Relaxed point defects in Sr6Si2O (P21/c)

Each is one defect in a periodic cell, named by the atoms that it adds and removes. Nearby atoms may have rearranged, and its site needn't be the most stable one. Unless it was free, the lattice is the bulk crystal's, which may come from another functional.

One interstitial Zn atom (O6Si12Sr36Zn, charge +2), loosely relaxed in r2SCAN:
55
Lattice="7.2016 7.6321 -0.006 7.2377 0 10.3117 7.1655 -7.6321 -10.3237" pbc="T T T"
Sr 13.941 0.589 -7.926
Si 7.3 -4.089 -7.714
Sr 10.827 -4.134 -7.678
Zn 13.141 -2.264 -7.671
Si 10.976 -0.791 -7.74
Sr 9.532 1.513 -5.687
Sr 8.68 -2.379 -5.547
Sr 9.383 -6.152 -5.388
O 10.641 -3.957 -5.084
Sr 12.83 -5.203 -4.712
Sr 12.142 -1.578 -4.688
Sr 12.875 2.458 -4.629
Si 14.253 -3.284 -2.656
Sr 10.113 3.664 -2.666
Sr 10.099 -4.005 -2.613
Si 7.025 -3.219 -2.583
Si 10.97 0.549 -2.607
Sr 14.972 -0.213 -2.456
Sr 7.88 -0.124 -2.498
Si 18.063 0.473 -2.545
Sr 13.061 -5.352 -0.63
Sr 5.087 -1.366 -0.606
Sr 12.254 -1.408 -0.505
Sr 19.527 -1.415 -0.466
Sr 5.859 2.291 -0.533
Sr 13.078 2.276 -0.509
O 14.429 -0.059 0.032
O 7.188 0.059 -0.041
Sr 2.163 1.368 0.175
Sr 15.733 -2.262 0.394
Sr 8.539 -2.273 0.485
Sr 16.596 1.311 0.535
Sr 9.325 1.439 0.456
Sr 8.535 5.449 0.494
Sr 13.673 0.13 2.471
Sr 6.523 0.171 2.453
Sr 11.441 -3.571 2.632
Si 10.592 -0.504 2.553
Si 3.404 -0.33 2.573
Si 14.611 3.205 2.554
Si 7.132 3.268 2.594
Sr 11.571 4.111 2.626
Sr 8.707 -2.418 4.624
Sr 9.495 1.597 4.649
Sr 8.703 5.254 4.59
O 18.003 3.822 5.142
O 10.837 3.855 5.073
Sr 12.149 -1.55 5.594
Sr 12.986 2.407 5.613
Sr 12.125 6.1 5.649
Si 10.952 0.57 7.636
Sr 10.2 3.716 7.579
Sr 7.843 -0.166 7.714
Si 14.265 4.38 7.71
O 7.284 0.116 10.183

One interstitial Zn atom (O6Si12Sr36Zn), loosely relaxed in r2SCAN:
55
Lattice="7.2016 7.6321 -0.006 7.2377 0 10.3117 7.1655 -7.6321 -10.3237" pbc="T T T"
Zn 7.678 -4.748 -7.987
Sr 13.879 -0.084 -7.92
Si 10.766 -0.476 -7.786
Sr 11.4 -3.64 -7.696
Sr 9.562 -6.141 -5.683
Sr 9.415 1.525 -5.658
Sr 8.834 -2.237 -5.479
O 10.829 -3.851 -5.197
Sr 12.919 2.5 -4.869
Sr 12.945 -5.251 -4.696
Sr 12.241 -1.588 -4.713
Sr 10.196 -4.03 -2.662
Sr 10.149 3.544 -2.727
Si 7.079 -3.319 -2.627
Si 14.234 -3.308 -2.608
Sr 15.015 -0.203 -2.563
Si 10.934 0.402 -2.647
Si 18.129 0.46 -2.642
Sr 7.81 -0.182 -2.526
Sr 5.112 -1.512 -0.563
Sr 19.503 -1.472 -0.563
Sr 13.064 2.207 -0.613
Sr 13.126 -5.443 -0.497
Sr 5.857 2.202 -0.497
Sr 12.312 -1.497 -0.428
O 7.181 -0.016 -0.06
O 14.413 0.012 -0.078
O 7.252 7.464 -0.085
Sr 2.249 1.152 0.349
Sr 8.487 -2.265 0.397
Sr 9.319 1.38 0.44
Sr 16.514 1.368 0.421
Sr 8.58 5.22 0.388
Sr 15.723 -2.211 0.502
Si 10.467 -0.556 2.545
Sr 6.604 0.125 2.473
Sr 13.64 0.231 2.472
Si 7.312 3.287 2.549
Si 14.588 3.294 2.531
Sr 11.057 -3.724 2.572
Si 3.522 -0.666 2.558
Sr 11.515 3.912 2.612
Si 13.851 -2.849 2.971
Sr 9.466 1.519 4.648
Sr 8.775 5.159 4.617
Sr 8.642 -2.434 4.691
O 17.903 3.738 5.136
O 10.826 3.766 5.152
Sr 12.196 -1.6 5.461
Sr 12.184 6.011 5.599
Sr 12.917 2.369 5.679
Si 10.973 0.468 7.69
Sr 10.133 3.591 7.652
Si 14.301 4.27 7.736
Sr 7.867 -0.268 7.764

One interstitial Zn atom (O6Si12Sr36Zn, charge -2, atomic moments summing to 0.6 μB), loosely relaxed in r2SCAN:
55
Lattice="7.2016 7.6321 -0.006 7.2377 0 10.3117 7.1655 -7.6321 -10.3237" pbc="T T T"
Sr 13.51 0.31 -7.891
Si 7.375 -4.273 -7.768
Sr 10.958 -3.652 -7.715
Sr 9.382 -6.096 -5.65
Sr 8.578 -2.348 -5.588
Sr 9.39 1.581 -5.644
O 10.649 -3.842 -5.179
O 3.588 -3.811 -5.141
Sr 12.955 -5.118 -4.95
Sr 12.101 -1.552 -4.898
Sr 12.856 2.418 -4.61
Sr 10.147 -4.023 -2.734
Si 14.224 -3.257 -2.698
Si 7.045 -3.261 -2.572
Si 10.914 0.512 -2.633
Si 18.102 0.485 -2.622
Sr 10.113 3.641 -2.631
Sr 15.001 -0.162 -2.55
Sr 7.807 -0.15 -2.486
Sr 13.053 -5.358 -0.675
Sr 12.267 -1.418 -0.56
Sr 5.088 -1.376 -0.463
Sr 13.062 2.28 -0.519
Sr 19.5 -1.427 -0.418
Sr 5.939 2.358 -0.295
O 14.375 -7.488 -0.141
O 14.34 0.032 -0.073
O 7.249 -0.052 -0.018
Sr 8.561 -2.282 0.444
Sr 15.676 -2.175 0.4
Sr 9.439 1.299 0.444
Sr 2.082 1.415 0.417
Sr 16.495 1.447 0.431
Sr 8.541 5.459 0.499
Si 3.586 -0.413 2.548
Sr 6.724 0.073 2.502
Sr 13.788 0.202 2.484
Si 7.874 2.934 2.541
Si 14.517 3.321 2.54
Sr 11.506 -3.66 2.633
Si 10.719 -0.633 2.556
Si 17.526 -0.492 2.567
Sr 11.39 4.018 2.648
Zn 6.527 4.888 2.647
Sr 8.743 -2.43 4.62
Sr 8.719 5.293 4.631
Sr 9.585 1.493 4.688
O 10.891 3.857 5.185
Sr 12.131 -1.545 5.65
Sr 12.187 6.103 5.613
Sr 12.94 2.439 5.694
Sr 10.195 3.681 7.649
Si 10.99 0.555 7.741
Sr 7.879 -0.177 7.756
Si 14.29 4.358 7.754

One interstitial Zn atom (O6Si12Sr36Zn, charge -1, atomic moments summing to 0.3 μB), relaxed in r2SCAN:
55
Lattice="7.2016 7.6321 -0.006 7.2377 0 10.3117 7.1655 -7.6321 -10.3237" pbc="T T T"
Sr 13.755 0.258 -7.863
Si 7.248 -4.277 -7.77
Si 10.654 -0.373 -7.757
Sr 11.608 -3.439 -7.678
Sr 9.447 -6.011 -5.695
Sr 8.692 -2.346 -5.715
Sr 9.404 1.592 -5.627
O 10.779 3.817 -5.161
O 10.788 -3.636 -5.132
Sr 12.862 -5.23 -4.818
Sr 12.883 2.393 -4.714
Sr 12.106 -1.503 -4.632
Sr 10.148 -3.979 -2.713
Si 18.14 0.553 -2.694
Si 7.053 -3.285 -2.636
Si 14.278 -3.299 -2.615
Si 10.92 0.54 -2.575
Sr 10.181 3.683 -2.639
Sr 7.799 -0.18 -2.516
Sr 15.09 -0.201 -2.547
Sr 13.026 -5.351 -0.555
Sr 19.475 -1.325 -0.6
Sr 13.083 2.276 -0.575
Sr 12.323 -1.423 -0.513
Sr 5.027 -1.334 -0.333
Sr 5.873 2.264 -0.347
O 14.344 -7.568 -0.071
O 7.301 -0.075 -0.046
O 14.411 0.012 -0.034
Sr 8.572 -2.283 0.377
Sr 9.375 1.389 0.388
Sr 2.088 1.477 0.391
Sr 16.495 1.452 0.445
Sr 15.772 -2.217 0.508
Sr 8.503 5.32 0.454
Zn 4.287 1.19 2.371
Sr 6.924 0.046 2.504
Sr 13.731 0.231 2.475
Si 14.545 3.349 2.537
Sr 11.398 -3.637 2.629
Si 10.637 -0.51 2.569
Si 7.544 3.177 2.564
Sr 11.348 3.831 2.616
Si 10.375 6.749 2.57
Sr 8.716 -2.44 4.711
Sr 9.511 1.542 4.741
Sr 8.661 5.159 4.681
O 10.842 3.754 5.194
Sr 12.091 6.1 5.489
Sr 12.187 -1.563 5.618
Sr 12.935 2.413 5.688
Si 10.976 0.5 7.736
Sr 10.236 3.665 7.656
Si 14.307 4.344 7.728
Sr 7.856 -0.182 7.776

One interstitial Zn atom (O6Si12Sr36Zn, charge +1, atomic moments summing to 0.2 μB), loosely relaxed in r2SCAN:
55
Lattice="7.2016 7.6321 -0.006 7.2377 0 10.3117 7.1655 -7.6321 -10.3237" pbc="T T T"
Zn 7.643 -4.741 -7.977
Sr 13.891 -0.109 -7.923
Sr 11.409 -3.621 -7.688
Si 10.77 -0.446 -7.747
Sr 9.572 -6.145 -5.685
Sr 9.439 1.557 -5.636
Sr 8.87 -2.248 -5.471
O 10.834 -3.851 -5.193
Sr 12.948 2.491 -4.877
Sr 12.949 -5.245 -4.68
Sr 12.246 -1.578 -4.707
Sr 10.181 -4.029 -2.658
Si 10.881 0.394 -2.659
Sr 10.146 3.532 -2.717
Si 7.058 -3.285 -2.638
Si 14.234 -3.298 -2.601
Sr 15.039 -0.206 -2.563
Si 18.129 0.466 -2.629
Sr 7.763 -0.169 -2.482
Sr 13.069 2.208 -0.655
Sr 5.089 -1.502 -0.56
Sr 19.505 -1.476 -0.566
Sr 13.124 -5.469 -0.526
Sr 12.292 -1.507 -0.456
Sr 5.853 2.205 -0.488
O 14.399 0.014 -0.083
O 7.258 7.45 -0.098
O 7.182 -0.023 -0.046
Sr 2.237 1.158 0.341
Sr 8.471 -2.281 0.425
Sr 16.525 1.358 0.424
Sr 8.59 5.21 0.383
Sr 15.719 -2.211 0.498
Sr 9.324 1.369 0.454
Sr 13.627 0.235 2.397
Si 3.51 -0.664 2.543
Sr 6.588 0.139 2.481
Si 7.314 3.291 2.549
Sr 11.084 -3.738 2.566
Si 10.498 -0.568 2.557
Si 14.602 3.251 2.562
Sr 11.515 3.915 2.603
Si 13.893 -2.799 2.999
Sr 9.46 1.514 4.646
Sr 8.778 5.162 4.617
Sr 8.635 -2.439 4.688
O 17.915 3.733 5.133
O 10.829 3.773 5.153
Sr 12.149 -1.652 5.464
Sr 12.174 6.03 5.607
Sr 12.882 2.394 5.665
Si 11.017 0.48 7.66
Sr 10.135 3.611 7.651
Si 14.302 4.251 7.717
Sr 7.899 -0.286 7.758
